Relaxed surfaces of TaNb2VSe8 (R3m)

Miller indices refer to the conventional cell with roughly a = 3.5 Å, c = 84.0 Å. A slab's termination, or an adsorbate's site, needn't be the most stable one. Unless it was free, the lattice is the bulk crystal's, which may come from another functional.

A (0001) slab (2 Nb, 8 Se, 1 Ta and 1 V atoms, net moment 1.2 μB), relaxed in RPBE with the first 7 atoms held:
12
Lattice="3.4408 0 0 -1.7204 2.9798 0 0 0 37.4636" pbc="T T F"
Se 0 1.987 13.667
Nb 1.72 0.993 15.35
Se 0 1.987 17.043
Se 1.72 0.993 20.141
Nb 0 0 21.825
Se 1.72 0.993 23.518
Se 0 0 26.639
Se 0 0 5.212
V 0 1.987 6.8
Se 0 0 8.388
Ta 0 1.987 28.336
Se 0 0 30.041

A (0001) slab (2 Nb, 8 Se, 1 Ta and 1 V atoms, net moment 1.3 μB), relaxed in RPBE with the first 9 atoms held:
12
Lattice="3.4408 0 0 -1.7204 2.9798 0 0 0 37.4636" pbc="T T F"
Se 0 0 3.962
V 0 1.987 5.55
Se 0 0 7.138
Se 0 1.987 12.417
Nb 1.72 0.993 14.1
Se 0 1.987 15.793
Se 1.72 0.993 18.891
Nb 0 0 20.575
Se 1.72 0.993 22.268
Se 0 0 27.441
Ta 0 1.987 29.139
Se 0 0 30.838

A (0001) slab with N added as an adsorbate (1 N, 6 Nb, 24 Se, 3 Ta and 3 V atoms, net moment 5.2 μB), relaxed in RPBE with the first 27 atoms held:
37
Lattice="0 5.9596 0 -5.1612 2.9798 0 0 0 37.4636" pbc="T T F"
Se 0 0 3.962
Se -1.72 2.98 3.962
Se -3.441 5.96 3.962
V -3.441 1.987 5.55
V 0 1.987 5.55
V -1.72 4.966 5.55
Se 0 0 7.138
Se -1.72 2.98 7.138
Se -3.441 5.96 7.138
Se -3.441 1.987 12.417
Se 0 1.987 12.417
Se -1.72 4.966 12.417
Nb -1.72 0.993 14.1
Nb -3.441 3.973 14.1
Nb 0 3.973 14.1
Se -3.441 1.987 15.793
Se 0 1.987 15.793
Se -1.72 4.966 15.793
Se -1.72 0.993 18.891
Se -3.441 3.973 18.891
Se 0 3.973 18.891
Nb 0 0 20.575
Nb -1.72 2.98 20.575
Nb -3.441 5.96 20.575
Se -1.72 0.993 22.268
Se -3.441 3.973 22.268
Se 0 3.973 22.268
Se -0.016 0.009 27.437
Se -1.705 2.989 27.437
Se -3.441 5.942 27.437
Ta -3.441 1.987 29.098
Ta 0 1.987 29.146
Ta -1.72 4.966 29.146
Se -0.098 0.056 30.938
Se -1.623 3.036 30.938
Se -3.441 5.847 30.938
N -3.441 1.987 31.204

A (0001) slab with N added as an adsorbate (1 N, 6 Nb, 24 Se, 3 Ta and 3 V atoms, net moment 5 μB), relaxed in RPBE with the first 27 atoms held:
37
Lattice="0 5.9596 0 -5.1612 2.9798 0 0 0 37.4636" pbc="T T F"
Se 0 0 3.962
Se -1.72 2.98 3.962
Se -3.441 5.96 3.962
V -3.441 1.987 5.55
V 0 1.987 5.55
V -1.72 4.966 5.55
Se 0 0 7.138
Se -1.72 2.98 7.138
Se -3.441 5.96 7.138
Se -3.441 1.987 12.417
Se 0 1.987 12.417
Se -1.72 4.966 12.417
Nb -1.72 0.993 14.1
Nb -3.441 3.973 14.1
Nb 0 3.973 14.1
Se -3.441 1.987 15.793
Se 0 1.987 15.793
Se -1.72 4.966 15.793
Se -1.72 0.993 18.891
Se -3.441 3.973 18.891
Se 0 3.973 18.891
Nb 0 0 20.575
Nb -1.72 2.98 20.575
Nb -3.441 5.96 20.575
Se -1.72 0.993 22.268
Se -3.441 3.973 22.268
Se 0 3.973 22.268
Se -5.074 2.93 27.349
Se -1.72 3.08 27.349
Se -3.528 5.909 27.349
N -1.72 0.993 29.108
Ta -3.499 2.02 29.136
Ta -1.72 4.9 29.136
Ta -5.103 5 29.136
Se -5.085 2.936 30.926
Se -1.72 3.068 30.926
Se -3.517 5.915 30.926

A (0001) slab (2 Nb, 8 Se, 1 Ta and 1 V atoms, net moment 3.5 μB), relaxed in r2SCAN+rVV10 with the first 6 atoms held:
12
Lattice="3.4408 0 0 -1.7204 2.9798 0 0 0 37.442" pbc="T T F"
Se 0 1.987 13.661
Nb 1.72 0.993 15.335
Se 0 1.987 17.018
Se 1.72 0.993 20.146
Nb 0 0 21.821
Se 1.72 0.993 23.503
Se 0 0 7.434
V 0 1.987 8.99
Se 0 0 10.545
Se 0 0 26.647
Ta 0 1.987 28.312
Se 0 0 29.987

A (0 1 -1 29) slab (12 Nb, 48 Se, 6 Ta and 6 V atoms, net moment 11.3 μB), relaxed in r2SCAN+rVV10 with the first 27 atoms held:
72
Lattice="3.4408 0 0 1.7204 38.5976 0 0 0 26.7668" pbc="T T F"
Se 3.441 3.446 11.048
Se 1.72 7.738 11.383
Ta 1.72 34.387 11.417
Se 1.72 31.794 11.494
Se 1.72 21.533 11.928
Nb 1.72 24.131 11.856
Se 3.441 36.241 12.003
Nb 1.72 13.883 12.304
Se 1.72 11.287 12.377
Se 3.441 25.992 12.45
V 1.72 3.737 12.866
Se 3.441 15.745 12.899
Se 1.72 1.222 13.031
Se 3.441 5.514 13.366
Ta 3.441 32.163 13.4
Se 3.441 29.57 13.477
Nb 3.441 21.907 13.839
Se 3.441 19.31 13.911
Se 1.72 34.017 13.986
Nb 3.441 11.659 14.287
Se 3.441 9.063 14.361
Se 1.72 23.768 14.433
V 3.441 1.513 14.85
Se 1.72 13.521 14.882
Se 1.72 37.596 15.015
Se 1.72 3.29 15.35
Ta 1.72 29.94 15.384
Se 1.72 1.274 6.562
Se 3.45 29.771 7.037
Se 3.455 19.505 7.473
Se 1.72 36.094 7.457
Ta 1.72 38.522 7.682
Se 1.723 25.954 7.89
Se 3.441 9.102 8.079
Nb 1.728 28.396 8.122
Se 1.724 15.694 8.339
Nb 1.733 18.136 8.567
Se 1.72 5.505 8.994
V 1.72 7.863 9.042
Se 3.441 33.948 9.536
Ta 3.441 36.531 9.451
Nb 3.442 26.322 9.893
Se 3.441 23.729 9.956
Se 1.72 38.46 10.103
Nb 3.443 16.062 10.343
Se 3.44 13.473 10.406
Se 1.722 28.243 10.553
V 3.441 5.896 10.893
Se 1.723 17.988 10.997
Se 1.742 27.318 15.42
Se 1.744 17.016 15.836
Nb 1.719 19.644 15.831
Se 3.442 31.781 15.986
Se 1.744 6.774 16.301
Nb 1.72 9.4 16.279
Se 3.44 21.502 16.433
V 3.441 38.009 16.781
Se 3.44 11.257 16.883
Se 3.441 35.438 16.91
Se 3.441 1.168 17.315
Ta 3.514 27.612 17.372
Nb 3.529 17.273 17.799
Se 1.739 29.503 17.975
Nb 3.529 7.039 18.262
Se 1.738 19.165 18.423
Se 1.697 26.166 18.568
V 1.72 35.935 18.609
Se 1.738 8.932 18.876
Se 1.671 15.792 18.976
Se 3.441 37.584 19.304
Se 1.665 5.557 19.443
Se 1.721 34.29 19.992

A (0 1 -1 26) slab (12 Nb, 48 Se, 6 Ta and 6 V atoms, net moment 11.3 μB), relaxed in r2SCAN+rVV10 with the first 24 atoms held:
72
Lattice="3.4408 0 0 0 37.8621 0 0 0 25.6681" pbc="T T F"
Ta 0 11.838 11.494
V 1.72 21.269 11.531
Nb 1.72 2.321 11.55
Se 0 14.431 11.614
Nb 0 30.674 11.597
Se 1.72 4.921 11.662
Se 1.72 23.784 11.736
Se 0 33.275 11.709
Se 1.72 9.976 12.046
Se 0 19.487 11.997
Se 0 0.454 12.107
Se 1.72 28.809 12.152
Ta 1.72 14.027 13.516
Nb 0 4.509 13.572
Se 1.72 16.62 13.636
V 0 23.458 13.553
Nb 1.72 32.863 13.619
Se 0 7.11 13.684
Se 1.72 35.464 13.731
Se 0 25.973 13.758
Se 1.72 21.676 14.019
Se 1.72 2.643 14.129
Se 0 12.165 14.068
Se 0 30.998 14.174
Se 1.72 6.407 6.565
Se 1.72 25.182 6.621
Se 0 34.668 6.596
Se 0 15.99 6.768
Se 0 10.183 7.501
Se 1.72 0.61 7.551
Se 0 28.978 7.597
Ta 0 7.748 7.696
V 1.72 17.247 7.709
Se 1.72 19.607 7.65
Nb 0 26.531 7.745
Nb 1.72 36.025 7.713
Ta 1.72 9.699 9.482
V 0 19.219 9.534
Nb 0 0.201 9.551
Se 1.72 12.289 9.614
Nb 1.72 28.559 9.595
Se 0 2.786 9.66
Se 0 21.698 9.74
Se 1.72 31.144 9.708
Se 1.72 17.356 10.044
Se 0 7.764 10.12
Se 1.72 36.106 10.142
Se 0 26.6 10.173
Ta 0 16.236 15.54
V 1.72 25.527 15.523
Nb 1.72 6.734 15.602
Se 0 18.849 15.612
Nb 0 35.091 15.648
Se 1.72 9.359 15.66
Se 1.72 28.09 15.718
Se 0 37.715 15.707
Se 0 23.762 16.02
Se 1.72 14.375 16.103
Se 0 4.867 16.17
Se 1.72 33.223 16.216
V 0 27.548 17.409
Nb 0 9.062 17.617
Ta 1.72 18.523 17.561
Nb 1.72 37.416 17.665
Se 0 16.624 18.131
Se 1.72 25.884 18.058
Se 1.72 7.159 18.196
Se 0 35.513 18.243
Se 1.72 10.497 18.818
Se 0 19.941 18.775
Se 0 29.152 18.839
Se 0 0.988 18.866

A (0 1 -1 23) slab (12 Nb, 48 Se, 6 Ta and 6 V atoms, net moment 11.2 μB), relaxed in r2SCAN+rVV10 with the first 26 atoms held:
72
Lattice="3.4408 0 0 -1.7204 35.7306 0 0 0 27.9456" pbc="T T F"
Se 1.72 15.96 11.735
Se 0 11.475 11.925
Nb 0 22.865 11.968
Se 0 25.455 12.227
Se 1.72 20.97 12.418
Ta 1.72 32.371 12.45
Se 1.72 34.953 12.717
Se 0 30.48 12.896
V 1.72 6.054 13.021
Se 0 4.248 13.385
Se 1.72 8.553 13.368
Nb 0 15.44 13.619
Se 0 18.031 13.878
Se 1.72 13.546 14.068
Nb 1.72 24.936 14.11
Se 1.72 27.526 14.37
Se 0 23.041 14.56
Ta 0 34.441 14.593
Se 1.72 1.293 14.86
Se 1.72 32.551 15.038
V 0 8.125 15.164
Se 1.72 6.319 15.528
Se 0 10.624 15.511
Nb 1.72 17.511 15.761
Se 1.72 20.101 16.02
Se 0 15.617 16.21
Se 1.72 17.652 6.692
Se 0 27.226 7.223
Se 1.721 11.138 7.505
Se 0 1.066 7.941
Nb 0 18.941 7.898
Se 0 21.392 7.879
Ta 1.72 28.502 8.428
Se 1.72 30.943 8.37
V 1.72 2.256 8.968
Se 1.72 4.617 9.048
Se 1.72 9.51 9.258
Nb 0 11.468 9.435
Se 0 13.981 9.502
Nb 1.72 20.872 9.856
Se 1.72 23.444 10.108
Se 0 18.88 10.326
Ta 0 30.348 10.321
Se 0 32.927 10.599
Se 1.72 28.38 10.849
V 0 4.121 10.907
Se 1.72 2.232 11.307
Se 0 6.586 11.259
Nb 1.72 13.357 11.4
Nb -0.001 27.055 16.261
Se 0.026 29.669 16.488
Ta 0.001 0.802 16.738
Se 1.721 25.165 16.72
Se -0.016 3.407 16.961
V 1.72 10.077 17.246
Se 0 34.643 17.195
Se 0 8.287 17.645
Se 1.72 12.626 17.583
Nb 0 19.637 17.942
Se 0 22.321 18.144
Se 1.72 17.706 18.343
Nb 1.805 29.246 18.424
Ta 1.669 2.969 18.887
Se 0.023 27.31 18.886
V 0 11.992 19.241
Se -0.015 1.041 19.349
Se -0.032 30.614 19.723
Se 1.72 10.293 19.797
Nb 1.72 21.358 19.755
Se 0.012 4.319 20.184
Se 0 19.699 20.647
Se 0 13.516 20.757

A (0 1 -1 29) slab (12 Nb, 48 Se, 6 Ta and 6 V atoms, net moment 10.6 μB), relaxed in r2SCAN+rVV10 with the first 27 atoms held:
72
Lattice="3.4408 0 0 1.7204 38.5976 0 0 0 27.1359" pbc="T T F"
Se 1.72 37.596 11.417
Se 1.72 3.29 11.752
Ta 1.72 29.94 11.786
Se 1.72 27.346 11.863
Nb 1.72 19.683 12.225
Se 1.72 17.086 12.297
Se 3.441 31.793 12.372
Se 1.72 6.839 12.746
Nb 1.72 9.436 12.673
Se 3.441 21.544 12.819
V 3.441 37.887 13.236
Se 3.441 11.297 13.268
Se 3.441 35.372 13.4
Se 3.441 1.067 13.736
Se 3.441 25.123 13.846
Ta 3.441 27.716 13.769
Nb 3.441 17.459 14.208
Se 3.441 14.862 14.28
Se 1.72 29.569 14.355
Se 3.441 4.615 14.73
Nb 3.441 7.212 14.657
Se 1.72 19.32 14.802
V 1.72 35.663 15.219
Se 1.72 9.073 15.251
Se 1.72 33.148 15.384
Se 3.441 37.44 15.719
Ta 1.72 25.492 15.753
Se 3.454 35.462 6.969
Se 3.44 25.285 7.364
Se 3.441 3.777 7.555
Se 3.442 15.039 7.823
Se 1.724 31.675 7.824
Ta 1.732 34.105 8.083
Se 1.718 21.474 8.258
Nb 1.719 23.915 8.471
Se 1.72 11.23 8.706
Nb 1.721 13.671 8.925
Se 3.441 5.344 9.282
Se 1.72 1.065 9.42
V 1.72 3.493 9.361
Ta 3.444 32.115 9.816
Se 3.441 29.524 9.897
Se 3.441 19.256 10.329
Nb 3.439 21.839 10.267
Se 1.723 34.028 10.507
Nb 3.44 11.599 10.713
Se 3.441 9.012 10.777
Se 1.719 23.777 10.9
V 3.441 1.482 11.257
Se 1.72 13.531 11.354
Se 1.738 22.875 15.783
Se 1.745 12.569 16.208
Nb 1.719 15.197 16.2
Se 3.442 27.336 16.349
Nb 1.72 4.954 16.645
Se 1.745 2.329 16.673
Se 3.439 17.055 16.802
V 3.441 33.534 17.171
Se 3.44 6.814 17.251
Se 3.44 30.944 17.343
Ta 3.494 23.166 17.734
Se 1.72 35.287 17.683
Nb 3.531 12.829 18.17
Se 1.737 25.055 18.34
Nb 3.537 2.599 18.633
Se 1.739 14.72 18.792
Se 1.706 21.723 18.926
V 1.72 31.726 18.902
Se 1.739 4.494 19.244
Se 1.671 11.349 19.349
Se 1.658 1.12 19.821
Se 3.44 33.246 19.761
